Relaxed structures: I41/amd Sn(100) on P42/mnm RuO2(100)

3 cells of Sn(100) on 4 of RuO2(100), with [001] along [001]; the film is strained by +2.1% and −2.4% in the plane and +0.0% along its normal. The learned potential PET-MAD placed the film on the substrate, for up to three pairs of terminations. DFT then relaxed up to 6 Å on each side of the interface, with the rest of the substrate held and the rest of the film rigid, and the same atoms of each slab alone.

The strained slab of I41/amd Sn(100) alone (Sn24), relaxed in r2SCAN+rVV10:
24
Lattice="3.1103 0 0 0 17.8742 0 0 0 21.6" pbc="T T F"
Sn 1.665 0.953 6.582
Sn 1.648 3.932 6.581
Sn 1.665 6.912 6.582
Sn 1.647 9.89 6.583
Sn 1.664 12.87 6.582
Sn 1.646 15.848 6.582
Sn 3.088 0.949 9.316
Sn 0.219 3.928 9.315
Sn 3.089 6.907 9.316
Sn 0.216 9.886 9.315
Sn 3.09 12.865 9.317
Sn 0.217 15.845 9.315
Sn 1.823 0.948 12.274
Sn 1.505 3.923 12.274
Sn 1.823 6.906 12.274
Sn 1.505 9.881 12.274
Sn 1.823 12.864 12.274
Sn 1.505 15.839 12.274
Sn 0.038 0.954 15.04
Sn 0.141 3.935 15.034
Sn 0.038 6.912 15.04
Sn 0.141 9.893 15.034
Sn 0.038 12.87 15.04
Sn 0.141 15.851 15.034
